Relaxed structures from a DFT study of Sr on Si's site in GeSi3 (P-4m2)

They can include metastable forms and reference structures, such as a clean host or a free molecule. Learned potentials proposed many of the starting structures, and made any amorphous part.

A periodic cell (Ge12Si35Sr, charge -2), relaxed in r2SCAN:
48
Lattice="-3.8855 -7.7711 -5.4926 3.8855 -7.7711 5.4926 -7.7711 3.8855 5.4926" pbc="T T T"
Si -5.945 -6.019 -2.587
Si -1.988 -11.707 -1.48
Si -1.884 -7.814 -1.383
Si -5.854 -4.027 -1.353
Si -1.857 -3.968 -1.377
Si -5.847 -7.913 -1.309
Ge -3.838 -7.851 0.018
Ge -7.779 -3.915 0.04
Ge -3.835 -3.948 -0.017
Ge 0.025 -7.695 0.061
Ge 0.03 -3.834 0.08
Sr -0.136 -12.758 1.032
Si -3.863 -9.798 1.42
Si -0.002 -9.666 1.426
Si -7.736 -5.882 1.408
Si -3.83 -5.878 1.383
Si -3.818 -2.033 1.425
Si 0.036 -1.857 1.376
Si 0.018 -5.78 1.457
Si -7.733 -2.011 1.502
Si 1.924 -9.82 2.746
Si -5.767 -5.885 2.735
Si -9.698 -5.839 2.727
Si -5.804 -9.842 2.767
Si -1.937 -9.836 2.794
Si -1.925 -5.92 2.785
Si 1.941 -5.947 2.804
Si -9.638 -2.003 2.821
Si -5.754 -2.003 2.768
Si -1.877 -2.023 2.766
Si -5.733 -7.865 4.043
Si -5.836 -11.783 4.096
Si -1.912 -7.881 4.131
Si 1.983 -7.912 4.09
Si -1.916 -3.975 4.114
Si -5.813 -3.938 4.104
Si -5.814 -0.069 4.125
Ge -7.742 -6.632 4.625
Ge -7.768 -11.608 5.489
Ge -3.858 -7.867 5.545
Ge 0.061 -7.866 5.515
Ge -3.874 -3.953 5.525
Ge 0.033 -3.993 5.54
Ge -3.888 -0.103 5.571
Si -3.907 -5.906 6.911
Si 0.002 -5.953 6.955
Si -3.897 -2.037 6.96
Si -1.95 -5.925 8.235

A periodic cell (Ge24Si71Sr, charge -2), relaxed in r2SCAN:
96
Lattice="7.7711 0 -10.9852 3.8855 11.6566 -5.4926 7.7711 3.8855 10.9852" pbc="T T T"
Si 9.744 9.726 -13.743
Si 9.714 7.791 -12.402
Si 9.672 11.629 -12.351
Si 13.621 11.634 -12.372
Ge 11.651 7.779 -10.992
Ge 7.778 7.936 -10.977
Ge 11.652 11.653 -10.996
Ge 7.763 0.111 -10.929
Sr 7.722 2.875 -9.935
Si 11.627 5.829 -9.591
Si 7.759 5.992 -9.575
Si 11.654 9.719 -9.581
Si 15.528 13.597 -9.604
Si 7.757 9.809 -9.532
Si 9.825 1.879 -8.183
Si 9.698 5.813 -8.233
Si 5.832 9.708 -8.225
Si 9.716 9.726 -8.225
Si 13.6 9.714 -8.238
Si 5.774 3.834 -6.891
Si 9.748 3.834 -6.902
Si 5.823 7.763 -6.902
Si 9.711 7.765 -6.895
Si 13.591 7.773 -6.892
Si 5.775 11.62 -6.873
Si 9.698 11.678 -6.901
Si 13.6 11.664 -6.903
Ge 3.872 0.038 -5.46
Ge 3.878 3.945 -5.459
Ge 7.765 3.87 -5.528
Ge 11.654 3.918 -5.478
Ge 3.896 7.81 -5.5
Ge 7.765 7.77 -5.492
Ge 11.65 7.783 -5.486
Ge 7.753 11.665 -5.499
Ge 11.643 11.694 -5.521
Ge 15.546 11.66 -5.497
Si 7.765 1.942 -4.101
Si 3.875 1.986 -4.09
Si 7.78 5.811 -4.105
Si 11.681 5.844 -4.069
Si 3.903 5.894 -4.099
Si 7.759 9.719 -4.092
Si 15.542 9.717 -4.091
Si 3.888 9.774 -4.14
Si 11.621 9.759 -4.131
Si 11.698 13.615 -4.092
Si 15.567 13.609 -4.09
Si 5.819 1.956 -2.759
Si 9.707 1.95 -2.755
Si 5.84 5.837 -2.754
Si 9.722 5.83 -2.751
Si 1.973 5.85 -2.769
Si 5.807 9.72 -2.765
Si 9.704 9.718 -2.754
Si 13.561 9.738 -2.788
Si 9.766 13.599 -2.756
Si 1.947 1.902 -2.739
Si 13.607 5.801 -2.727
Si 13.625 13.615 -2.749
Si 2.006 3.877 -1.462
Si 13.528 7.781 -1.461
Si 13.64 3.848 -1.393
Si 5.826 3.892 -1.406
Si 9.729 3.89 -1.401
Si 5.824 7.783 -1.415
Si 9.708 7.771 -1.401
Si 9.71 11.657 -1.403
Si 13.602 11.673 -1.41
Ge 15.543 8.984 -0.871
Ge 3.894 3.862 0.02
Ge 7.774 3.895 -0.01
Ge 11.676 3.897 -0.002
Ge 11.641 7.744 0.026
Ge 7.758 7.778 0.002
Ge 7.768 11.631 0.015
Ge 11.656 11.669 -0.004
Si 3.931 1.924 1.446
Si 7.721 5.832 1.402
Si 7.79 9.706 1.426
Si 11.656 9.715 1.394
Si 11.654 13.602 1.413
Si 11.603 5.806 1.458
Si 5.789 5.831 2.744
Si 9.65 5.833 2.742
Si 9.686 13.6 2.727
Si 13.46 5.754 2.838
Si 9.727 9.71 2.762
Si 13.586 9.691 2.755
Si 5.822 3.885 4.089
Si 9.713 3.897 4.095
Si 9.724 7.771 4.098
Si 9.721 11.667 4.083
Ge 7.767 3.891 5.496
Ge 7.772 7.777 5.487
Si 7.772 5.836 6.903

A periodic cell (Ge24Si71Sr), relaxed in r2SCAN:
96
Lattice="7.7711 0 -10.9852 3.8855 11.6566 -5.4926 7.7711 3.8855 10.9852" pbc="T T T"
Si 9.69 9.739 -13.691
Si 9.708 7.776 -12.385
Si 9.702 11.724 -12.406
Si 13.604 11.703 -12.42
Ge 11.659 7.778 -10.995
Ge 11.655 11.668 -11.018
Sr 7.762 1.917 -10.611
Si 11.645 5.838 -9.592
Si 7.799 9.744 -9.608
Si 11.663 9.734 -9.602
Si 15.517 13.582 -9.632
Si 7.758 5.921 -9.48
Si 9.69 1.944 -8.296
Si 5.87 1.954 -8.293
Si 9.729 9.712 -8.25
Si 13.602 9.715 -8.256
Si 9.734 5.808 -8.219
Si 5.906 11.603 -6.953
Si 5.809 3.833 -6.901
Si 9.723 3.842 -6.914
Si 5.829 7.777 -6.893
Si 9.717 7.769 -6.901
Si 13.595 7.775 -6.91
Si 9.705 11.662 -6.91
Si 13.6 11.661 -6.913
Ge 7.77 3.878 -5.519
Ge 11.649 3.891 -5.501
Ge 7.775 7.762 -5.497
Ge 11.661 7.775 -5.5
Ge 7.792 11.674 -5.465
Ge 11.653 11.679 -5.521
Ge 15.539 11.658 -5.504
Si 3.889 1.944 -4.097
Si 7.767 1.946 -4.103
Si 3.898 5.797 -4.098
Si 7.782 5.816 -4.101
Si 11.664 5.835 -4.085
Si 7.775 9.708 -4.097
Si 11.631 9.742 -4.132
Si 15.538 9.719 -4.104
Si 11.693 13.609 -4.095
Si 15.559 13.599 -4.092
Si 3.882 9.639 -3.982
Si 5.826 1.943 -2.756
Si 9.712 1.943 -2.763
Si 5.84 5.82 -2.755
Si 13.621 5.833 -2.754
Si 9.716 9.716 -2.755
Si 13.57 9.76 -2.802
Si 9.763 13.598 -2.761
Si 13.623 13.61 -2.754
Si 9.721 5.826 -2.748
Si 5.86 9.724 -2.726
Si 13.524 3.837 -1.465
Si 2.032 3.914 -1.45
Si 13.529 7.831 -1.46
Si 5.837 3.885 -1.409
Si 9.725 3.884 -1.408
Si 5.836 7.769 -1.408
Si 9.72 7.774 -1.407
Si 9.713 11.661 -1.412
Si 13.596 11.671 -1.408
Ge 15.562 8.559 -0.474
Ge 3.919 3.865 0.031
Ge 7.779 3.888 -0.009
Ge 11.646 3.906 0.029
Ge 7.774 7.767 -0.003
Ge 11.641 7.758 0.034
Ge 7.756 11.632 -0.029
Ge 11.651 11.654 -0.011
Ge 15.539 11.688 0.001
Si 7.745 5.83 1.399
Si 7.779 9.714 1.398
Si 11.654 9.725 1.406
Si 11.655 13.603 1.387
Si 3.903 1.946 1.47
Si 11.654 5.834 1.471
Si 5.81 5.824 2.736
Si 9.674 5.828 2.73
Si 9.712 9.703 2.746
Si 9.682 13.557 2.687
Si 13.631 13.556 2.685
Si 13.56 9.69 2.791
Si 5.822 3.885 4.082
Si 9.715 3.899 4.083
Si 9.713 7.763 4.087
Si 9.71 11.652 4.084
Ge 11.661 14.697 4.986
Ge 7.769 3.882 5.475
Ge 11.664 3.897 5.472
Ge 7.767 7.777 5.476
Ge 11.653 7.755 5.485
Ge 11.648 11.639 5.502
Si 7.775 5.833 6.875
Si 9.708 5.821 8.223
Si 9.727 9.75 8.197

A periodic cell (Ge12Si35Sr), relaxed in r2SCAN:
48
Lattice="-3.8855 -7.7711 -5.4926 3.8855 -7.7711 5.4926 -7.7711 3.8855 5.4926" pbc="T T T"
Sr -3.818 -5.842 -3.089
Si -6.713 -5.777 -2.169
Si -1.903 -11.61 -1.457
Si -5.887 -7.801 -1.373
Si -5.86 -3.767 -1.382
Si -1.958 -3.755 -1.387
Si -1.844 -7.816 -1.32
Ge -3.871 -7.751 -0.019
Ge -7.818 -3.909 -0.046
Ge -3.896 -3.847 0.006
Si -3.896 -9.724 1.346
Si -7.744 -1.905 1.344
Si 0.036 -1.873 1.348
Si 0.001 -9.911 1.385
Si 0.005 -5.903 1.38
Si -7.761 -5.836 1.358
Si -3.877 -5.805 1.376
Si -3.853 -1.906 1.391
Si -5.837 -9.693 2.679
Si -1.948 -9.682 2.689
Si -9.689 -5.772 2.709
Si -5.823 -5.786 2.696
Si -1.93 -5.802 2.719
Si 1.914 -5.803 2.732
Si -5.821 -1.922 2.684
Si -1.901 -1.918 2.687
Si -8.736 -1.858 3.428
Si -5.841 -11.643 3.993
Si -5.867 -7.747 4.008
Si -1.956 -7.747 4.043
Si 1.92 -7.748 4.04
Si -5.845 -3.859 4.047
Si -1.932 -3.854 4.045
Si -5.813 0.026 4.002
Ge -7.758 -8.022 5.414
Ge -3.929 -7.775 5.415
Ge -0.007 -7.776 5.442
Ge -3.897 -3.902 5.44
Ge 0.031 -3.867 5.414
Ge -7.759 -0.091 5.404
Ge -3.941 -0.057 5.52
Ge -7.707 -4.038 5.57
Si -3.94 -5.848 6.822
Si -0.074 -5.81 6.8
Si -3.933 -2.003 6.885
Si -2 -5.81 8.134
Si -5.847 -5.805 8.183
Ge -3.888 -3.904 10.867

A periodic cell (Ge24Si71Sr, charge -1, atomic moments summing to 0.5 μB), relaxed in r2SCAN:
96
Lattice="7.7711 0 -10.9852 3.8855 11.6566 -5.4926 7.7711 3.8855 10.9852" pbc="T T T"
Si 9.706 9.73 -13.691
Si 9.706 7.768 -12.378
Si 9.713 11.719 -12.411
Si 13.614 11.692 -12.418
Ge 7.782 7.8 -10.953
Ge 11.659 7.772 -10.991
Ge 11.665 11.66 -11.015
Sr 7.784 2.027 -10.611
Si 11.646 5.829 -9.587
Si 11.671 9.728 -9.595
Si 7.806 9.753 -9.6
Si 15.527 13.575 -9.624
Si 7.764 5.864 -9.513
Si 5.877 1.949 -8.303
Si 9.699 1.933 -8.291
Si 5.87 9.691 -8.278
Si 13.606 13.592 -8.252
Si 5.814 5.8 -8.199
Si 9.723 5.796 -8.225
Si 9.734 9.714 -8.246
Si 13.612 9.709 -8.248
Si 5.815 3.828 -6.905
Si 9.734 3.834 -6.917
Si 5.838 7.777 -6.894
Si 9.721 7.762 -6.907
Si 13.599 7.769 -6.9
Si 5.916 11.626 -6.941
Si 9.717 11.665 -6.907
Si 13.612 11.657 -6.903
Ge 3.909 0.012 -5.507
Ge 3.894 3.871 -5.499
Ge 7.779 3.87 -5.521
Ge 11.651 3.885 -5.499
Ge 3.903 7.743 -5.476
Ge 7.783 7.759 -5.496
Ge 11.658 7.779 -5.499
Ge 15.553 11.64 -5.493
Ge 7.805 11.672 -5.459
Ge 11.659 11.678 -5.519
Si 3.901 1.947 -4.105
Si 7.777 1.941 -4.101
Si 3.917 5.798 -4.104
Si 7.788 5.809 -4.1
Si 11.66 5.832 -4.094
Si 7.78 9.704 -4.089
Si 11.641 9.746 -4.123
Si 15.547 9.712 -4.074
Si 11.706 13.604 -4.086
Si 15.568 13.591 -4.088
Si 3.889 9.649 -4.005
Si 1.958 1.934 -2.764
Si 5.833 1.943 -2.758
Si 1.983 5.846 -2.775
Si 5.849 5.811 -2.752
Si 13.605 5.823 -2.762
Si 9.722 9.712 -2.751
Si 13.574 9.737 -2.772
Si 9.724 5.822 -2.746
Si 5.855 9.718 -2.728
Si 9.777 13.592 -2.749
Si 13.634 13.6 -2.742
Si 2.045 3.9 -1.455
Si 13.517 3.854 -1.459
Si 13.506 7.79 -1.457
Si 5.842 3.879 -1.4
Si 9.726 3.879 -1.403
Si 5.834 7.763 -1.407
Si 9.716 7.769 -1.401
Si 9.727 11.655 -1.401
Si 13.616 11.663 -1.392
Ge 15.546 8.722 -0.662
Ge 3.922 3.85 0.037
Ge 7.784 3.884 -0.001
Ge 11.642 3.903 0.037
Ge 11.633 7.744 0.04
Ge 7.77 7.764 0.001
Ge 7.764 11.626 -0.024
Ge 11.666 11.654 0.001
Si 7.746 5.826 1.406
Si 7.791 9.71 1.406
Si 11.666 9.716 1.412
Si 11.66 13.602 1.409
Si 3.92 1.938 1.483
Si 11.647 5.828 1.482
Si 5.811 5.82 2.742
Si 9.673 5.82 2.744
Si 9.684 13.565 2.71
Si 9.724 9.701 2.756
Si 5.832 3.88 4.092
Si 9.722 3.891 4.095
Si 9.715 7.76 4.097
Si 9.729 11.651 4.098
Ge 11.658 14.723 4.965
Ge 7.777 3.876 5.49
Ge 7.771 7.779 5.489
Si 7.78 5.831 6.886

A periodic cell (Ge24Si71Sr, charge -1, atomic moments summing to 0.5 μB), relaxed in r2SCAN:
96
Lattice="7.7711 0 -10.9852 3.8855 11.6566 -5.4926 7.7711 3.8855 10.9852" pbc="T T T"
Si 9.692 5.83 -13.7
Si 9.719 9.71 -13.727
Si 9.709 7.775 -12.374
Si 13.637 11.696 -12.412
Si 9.693 11.635 -12.318
Ge 11.66 7.775 -10.984
Ge 11.696 11.668 -10.99
Ge 7.756 3.764 -10.916
Sr 7.288 1.072 -9.797
Si 7.769 5.779 -9.634
Si 11.627 5.83 -9.583
Si 7.771 9.656 -9.585
Si 11.663 9.723 -9.584
Si 15.509 13.577 -9.634
Si 9.696 1.947 -8.273
Si 9.682 5.81 -8.253
Si 5.849 5.862 -8.261
Si 5.84 9.735 -8.233
Si 9.715 9.706 -8.248
Si 13.606 9.716 -8.242
Si 9.728 3.858 -6.922
Si 5.824 7.781 -6.886
Si 9.711 7.76 -6.914
Si 13.591 7.776 -6.896
Si 5.906 11.712 -6.924
Si 9.704 11.657 -6.9
Si 13.6 11.665 -6.899
Si 5.822 4.003 -6.812
Ge 7.809 3.889 -5.484
Ge 11.639 3.899 -5.495
Ge 3.884 7.637 -5.471
Ge 7.776 7.765 -5.498
Ge 11.644 7.772 -5.505
Ge 7.789 11.692 -5.457
Ge 11.65 11.665 -5.51
Ge 15.551 11.653 -5.505
Ge 3.866 3.888 -5.449
Si 3.883 1.938 -4.091
Si 7.761 1.951 -4.08
Si 7.78 5.835 -4.078
Si 11.667 5.843 -4.086
Si 3.902 9.583 -4.076
Si 7.77 9.717 -4.097
Si 11.641 9.728 -4.112
Si 15.537 9.726 -4.085
Si 11.677 13.599 -4.084
Si 15.553 13.594 -4.088
Si 3.864 5.769 -4.006
Si 9.715 1.943 -2.756
Si 9.711 9.72 -2.751
Si 13.573 9.727 -2.774
Si 9.739 13.604 -2.75
Si 5.816 1.942 -2.745
Si 1.945 2.001 -2.738
Si 5.839 5.813 -2.725
Si 9.726 5.84 -2.739
Si 13.599 5.88 -2.746
Si 5.838 9.722 -2.74
Si 13.614 13.601 -2.747
Si 13.524 3.882 -1.497
Si 1.887 3.921 -1.36
Si 5.815 3.879 -1.385
Si 9.709 3.894 -1.401
Si 5.829 7.777 -1.403
Si 9.72 7.783 -1.394
Si 13.652 7.828 -1.401
Si 9.714 11.663 -1.402
Si 13.604 11.657 -1.411
Ge 3.863 3.876 0.008
Ge 7.766 3.878 0.005
Ge 11.65 3.886 0.009
Ge 7.77 7.767 0.002
Ge 11.683 7.805 -0.02
Ge 7.764 11.613 -0.008
Ge 15.542 11.623 -0.01
Ge 11.661 11.668 -0.006
Ge 15.505 15.501 0.043
Si 7.718 5.829 1.403
Si 11.57 5.864 1.394
Si 7.786 9.703 1.417
Si 11.661 9.731 1.41
Si 11.657 13.612 1.405
Si 3.89 1.966 1.46
Si 5.789 5.827 2.748
Si 9.648 5.831 2.743
Si 9.67 13.579 2.69
Si 9.721 9.705 2.755
Si 13.097 5.902 3.142
Si 5.817 3.889 4.093
Si 9.71 3.891 4.087
Si 9.718 7.771 4.1
Si 9.723 11.658 4.086
Ge 11.679 14.454 4.69
Ge 7.763 3.89 5.487
Ge 7.767 7.778 5.493
Si 7.775 5.837 6.898

A periodic cell (Ge12Si35Sr, charge -1, atomic moments summing to 0.5 μB), relaxed in r2SCAN:
48
Lattice="-3.8855 -7.7711 -5.4926 3.8855 -7.7711 5.4926 -7.7711 3.8855 5.4926" pbc="T T T"
Sr -3.232 -6.006 -3.407
Si -1.945 -9.666 -2.714
Si -6.04 -5.8 -2.724
Si -1.965 -11.646 -1.435
Si -5.918 -7.716 -1.408
Si -5.945 -3.907 -1.391
Si -1.844 -7.849 -1.259
Si -1.901 -3.822 -1.309
Ge -3.913 -7.743 -0.021
Ge -7.848 -3.857 0.027
Ge -3.937 -3.864 -0.019
Ge 0.051 -7.901 0.138
Ge 0.019 -3.78 0.087
Si -0.047 -9.925 1.418
Si -3.919 -9.71 1.358
Si -7.799 -5.81 1.408
Si -3.89 -5.798 1.378
Si -0.013 -5.833 1.384
Si -7.74 -1.894 1.384
Si -3.888 -1.928 1.398
Si 0.004 -1.779 1.438
Si 1.89 -9.785 2.716
Si -5.848 -9.701 2.704
Si -1.999 -9.747 2.745
Si -5.829 -5.797 2.709
Si -1.951 -5.814 2.734
Si 1.893 -5.831 2.735
Si -1.959 -1.885 2.741
Si -5.837 -1.921 2.759
Si -8.51 -1.924 3.622
Si -5.855 -11.664 4.014
Si 1.846 -7.812 4.003
Si -5.879 -7.745 4.023
Si -1.978 -7.776 4.055
Si -5.862 -3.886 4.082
Si -1.964 -3.857 4.059
Si -5.853 0.043 4.087
Ge -7.802 -7.939 5.405
Ge -3.942 -7.758 5.442
Ge -0.042 -7.781 5.464
Ge -3.914 -3.884 5.474
Ge -0.024 -3.881 5.456
Ge -3.927 -0.002 5.527
Si -0.086 -5.83 6.845
Si -3.943 -5.836 6.867
Si -3.936 -1.958 6.894
Si -1.99 -5.834 8.18
Ge -3.968 -3.878 10.78

A periodic cell (Ge24Si71Sr, charge -1, atomic moments summing to 0.4 μB), relaxed in r2SCAN:
96
Lattice="7.7711 0 -10.9852 3.8855 11.6566 -5.4926 7.7711 3.8855 10.9852" pbc="T T T"
Si 9.75 9.704 -13.761
Si 9.709 7.776 -12.395
Si 9.669 11.613 -12.362
Si 13.687 11.568 -12.309
Ge 7.759 0.098 -10.952
Ge 7.783 7.778 -10.972
Ge 11.655 7.758 -10.996
Ge 11.663 11.657 -10.99
Ge 7.77 3.783 -10.921
Ge 7.744 11.639 -10.932
Si 7.774 5.802 -9.636
Si 11.635 5.818 -9.584
Si 7.764 9.691 -9.559
Si 11.659 9.698 -9.591
Si 15.549 13.588 -9.574
Sr 8.151 1.926 -8.651
Si 9.692 5.835 -8.252
Si 9.722 9.707 -8.237
Si 13.596 9.702 -8.226
Si 13.603 13.591 -8.237
Si 5.79 3.914 -6.875
Si 5.822 7.759 -6.901
Si 9.723 7.763 -6.891
Si 13.584 7.764 -6.883
Si 5.768 11.628 -6.903
Si 9.716 11.645 -6.89
Si 13.596 11.649 -6.893
Si 9.805 3.954 -6.816
Ge 7.781 3.869 -5.501
Ge 3.895 7.752 -5.48
Ge 7.77 7.773 -5.5
Ge 11.654 7.776 -5.467
Ge 7.739 11.632 -5.535
Ge 15.542 11.65 -5.49
Ge 11.659 11.664 -5.485
Ge 3.873 3.887 -5.433
Ge 11.718 3.95 -5.394
Si 3.9 9.735 -4.157
Si 3.886 1.935 -4.061
Si 7.772 1.935 -4.082
Si 3.88 5.839 -4.065
Si 7.775 5.828 -4.1
Si 7.774 9.716 -4.093
Si 11.659 9.726 -4.085
Si 15.537 9.712 -4.083
Si 11.704 13.592 -4.068
Si 15.565 13.596 -4.09
Si 11.696 5.885 -4.003
Si 5.819 9.698 -2.769
Si 9.722 13.595 -2.764
Si 1.939 1.942 -2.723
Si 5.83 1.932 -2.733
Si 5.838 5.818 -2.744
Si 9.712 5.832 -2.736
Si 13.632 5.851 -2.69
Si 9.714 9.712 -2.748
Si 13.594 9.711 -2.737
Si 17.482 9.716 -2.745
Si 13.64 13.593 -2.742
Si 1.882 3.907 -1.4
Si 5.828 3.88 -1.398
Si 9.703 3.88 -1.407
Si 13.638 3.873 -1.395
Si 5.833 7.768 -1.407
Si 9.697 7.776 -1.4
Si 13.656 7.795 -1.367
Si 9.714 11.652 -1.406
Si 13.615 11.655 -1.396
Ge 3.854 3.899 -0.036
Ge 7.769 3.865 0.01
Ge 11.663 3.861 -0.029
Ge 7.763 7.759 0.016
Ge 11.661 7.786 -0.028
Ge 11.66 11.648 -0.005
Ge 7.833 11.583 0.09
Si 3.942 1.934 1.324
Si 11.503 5.823 1.329
Si 7.708 5.811 1.403
Si 11.652 9.703 1.405
Si 11.65 13.59 1.4
Si 7.802 9.647 1.482
Si 9.632 5.82 2.745
Si 13.613 9.718 2.719
Si 13.593 13.586 2.743
Si 5.79 5.823 2.757
Si 9.742 9.686 2.791
Si 9.711 13.593 2.756
Si 13.09 5.821 2.974
Si 3.094 1.929 3.501
Si 5.825 3.878 4.092
Si 9.718 3.877 4.092
Si 9.724 7.749 4.116
Si 9.723 11.648 4.103
Ge 7.772 3.886 5.494
Ge 7.765 7.766 5.501
Si 7.775 5.825 6.909

A periodic cell (Ge12Si35Sr, charge +2), relaxed in HSE06:
48
Lattice="-3.8855 -7.7711 -5.4926 3.8855 -7.7711 5.4926 -7.7711 3.8855 5.4926" pbc="T T T"
Si -6.687 -5.901 -2.095
Si -1.96 -11.649 -1.499
Si -1.942 -7.793 -1.439
Si -1.939 -3.902 -1.429
Si -5.832 -7.905 -1.328
Si -5.855 -3.856 -1.305
Ge -3.851 -11.664 0.001
Ge -3.847 -7.781 -0.005
Ge -3.845 -3.893 -0.008
Ge -7.814 -3.874 0.052
Si -3.881 -9.724 1.38
Si 0.022 -9.706 1.421
Si -7.74 -5.862 1.377
Si -3.82 -5.834 1.359
Si 0.014 -5.844 1.393
Si -3.868 -1.975 1.41
Si -7.758 -1.934 1.43
Si 0.008 -1.931 1.352
Sr -0.785 -13.009 1.458
Si -5.824 -9.762 2.71
Si -1.955 -9.752 2.725
Si -1.909 -5.876 2.74
Si 1.946 -5.896 2.749
Si -9.712 -5.803 2.669
Si -5.758 -5.798 2.664
Si -5.801 -1.954 2.749
Si -1.911 -1.991 2.717
Si -9.655 -1.966 2.755
Si -5.642 -7.773 3.957
Si -5.801 -11.683 4.063
Si -1.896 -7.812 4.087
Si 1.99 -7.816 4.101
Si -5.78 -3.903 4.06
Si -1.902 -3.928 4.068
Si -5.821 -0.019 4.079
Ge -7.644 -7.167 4.971
Ge -7.75 -3.879 5.422
Ge -7.695 -11.665 5.461
Ge -3.83 -7.793 5.505
Ge 0.049 -7.84 5.487
Ge -3.848 -3.912 5.474
Ge -3.914 -0.084 5.542
Ge -7.765 -0.022 5.468
Si -0.106 -5.883 6.861
Si -3.907 -5.843 6.859
Si -3.902 -2.016 6.92
Si -5.806 -5.852 8.218
Si -2 -5.853 8.226

A periodic cell (Ge12Si35Sr, charge +1, net moment 1 μB), relaxed in HSE06:
48
Lattice="-3.8855 -7.7711 -5.4926 3.8855 -7.7711 5.4926 -7.7711 3.8855 5.4926" pbc="T T T"
Si -2.026 -5.857 -2.822
Si -6.692 -5.909 -2.083
Si -1.966 -11.657 -1.504
Si -1.898 -7.748 -1.443
Si -1.909 -3.944 -1.447
Si -5.805 -7.908 -1.34
Si -5.855 -3.862 -1.298
Ge -3.85 -11.669 0.003
Ge -3.818 -7.783 -0.015
Ge -3.822 -3.891 -0.024
Ge -7.801 -3.849 0.077
Si -3.82 -5.829 1.35
Sr -0.825 -12.996 1.412
Si -3.867 -9.724 1.379
Si 0.027 -9.688 1.398
Si -7.732 -5.856 1.381
Si 0.02 -5.811 1.39
Si -3.864 -1.982 1.414
Si 0.036 -1.913 1.377
Si -7.8 -1.923 1.485
Si -5.813 -9.769 2.709
Si -1.938 -9.76 2.73
Si -1.909 -5.88 2.738
Si -9.687 -5.793 2.709
Si -5.751 -5.817 2.675
Si -5.811 -1.967 2.746
Si -1.9 -1.998 2.719
Si 1.943 -5.892 2.751
Si -5.645 -7.79 3.96
Si -5.783 -11.685 4.07
Si -1.904 -7.817 4.091
Si 1.974 -7.827 4.082
Si -5.791 -3.912 4.071
Si -1.904 -3.939 4.07
Si -5.817 -0.032 4.087
Ge -7.656 -7.162 4.948
Ge -3.838 -7.806 5.521
Ge 0.044 -7.841 5.492
Ge -7.748 -3.853 5.461
Ge -3.852 -3.904 5.476
Ge -3.894 -0.072 5.53
Ge -7.768 0.014 5.477
Si -0.112 -5.883 6.873
Si -3.91 -5.839 6.857
Si -3.899 -2.009 6.92
Si -5.81 -5.883 8.218
Si -2.005 -5.861 8.235
Ge -3.822 -3.916 10.928

A periodic cell (Ge12Si35Sr), relaxed in HSE06:
48
Lattice="-3.8855 -7.7711 -5.4926 3.8855 -7.7711 5.4926 -7.7711 3.8855 5.4926" pbc="T T T"
Si -2.044 -5.826 -2.778
Si -6.752 -5.913 -2.059
Si -1.976 -11.678 -1.522
Si -5.788 -7.901 -1.368
Si -1.885 -7.744 -1.447
Si -1.873 -3.955 -1.412
Si -5.888 -3.867 -1.281
Ge -3.81 -7.792 -0.02
Ge -3.827 -3.888 -0.028
Ge -7.836 -3.813 0.09
Si -3.826 -5.834 1.347
Si 0.048 -1.855 1.326
Si -3.871 -9.736 1.377
Si 0.03 -9.707 1.371
Si -7.734 -5.839 1.37
Si 0.025 -5.813 1.389
Si -3.867 -1.983 1.411
Sr -0.809 -12.956 1.486
Si -7.822 -1.909 1.512
Si -5.814 -9.8 2.717
Si -1.935 -9.774 2.723
Si -1.911 -5.888 2.735
Si -9.694 -5.789 2.699
Si -5.76 -5.829 2.682
Si -5.812 -1.965 2.748
Si -1.877 -1.993 2.693
Si 1.94 -5.93 2.752
Si -5.652 -7.813 3.964
Si -5.83 -11.711 4.094
Si 2.005 -7.885 4.055
Si -1.901 -7.831 4.087
Si -5.787 -3.913 4.071
Si -1.908 -3.933 4.053
Si -5.814 -0.04 4.09
Ge -7.674 -7.189 4.926
Ge -7.75 -11.526 5.474
Ge 0.07 -7.855 5.461
Ge -3.835 -7.804 5.526
Ge -7.743 -3.857 5.465
Ge -3.848 -3.901 5.48
Ge 0.031 -3.908 5.481
Ge -3.873 -0.061 5.51
Ge -7.744 0.04 5.52
Si -0.085 -5.903 6.846
Si -3.895 -5.841 6.864
Si -3.898 -2.001 6.922
Si -5.813 -5.915 8.203
Si -1.963 -5.872 8.232

A periodic cell (Ge12Si35Sr, charge -1, net moment 1 μB), relaxed in HSE06:
48
Lattice="-3.8855 -7.7711 -5.4926 3.8855 -7.7711 5.4926 -7.7711 3.8855 5.4926" pbc="T T T"
Si -2.002 -5.838 -2.737
Si -6.764 -5.883 -2.066
Si -1.98 -11.678 -1.53
Si -5.805 -7.874 -1.375
Si -1.884 -7.779 -1.434
Si -1.864 -3.943 -1.403
Si -5.871 -3.852 -1.297
Ge -3.826 -7.795 -0.024
Ge -3.824 -3.882 -0.024
Ge -7.81 -3.84 0.085
Si -3.83 -5.831 1.346
Si 0.035 -1.85 1.313
Sr -0.75 -12.935 1.434
Si -3.876 -9.742 1.372
Si 0.019 -9.681 1.39
Si -7.73 -5.867 1.371
Si 0.026 -5.793 1.403
Si -3.872 -1.973 1.414
Si -7.806 -1.929 1.513
Si -5.809 -9.809 2.73
Si -1.946 -9.762 2.733
Si -5.76 -5.856 2.691
Si -1.918 -5.866 2.739
Si -9.705 -5.813 2.682
Si -1.887 -1.974 2.695
Si 1.939 -5.936 2.765
Si -5.812 -1.987 2.764
Si -5.682 -7.829 3.986
Si -5.812 -11.73 4.083
Si 1.99 -7.894 4.059
Si -1.914 -7.819 4.081
Si -5.801 -3.937 4.082
Si -1.918 -3.914 4.056
Si -5.791 -0.05 4.088
Ge -7.699 -7.037 4.862
Ge -7.75 -11.545 5.461
Ge -3.847 -7.826 5.521
Ge 0.054 -7.846 5.459
Ge -3.859 -3.917 5.487
Ge 0.029 -3.91 5.466
Ge -7.749 -3.842 5.495
Ge -3.865 -0.092 5.527
Ge -7.724 0.043 5.518
Si -0.07 -5.89 6.831
Si -3.893 -5.864 6.865
Si -3.898 -2.022 6.933
Si -5.82 -5.918 8.203
Si -1.946 -5.884 8.221
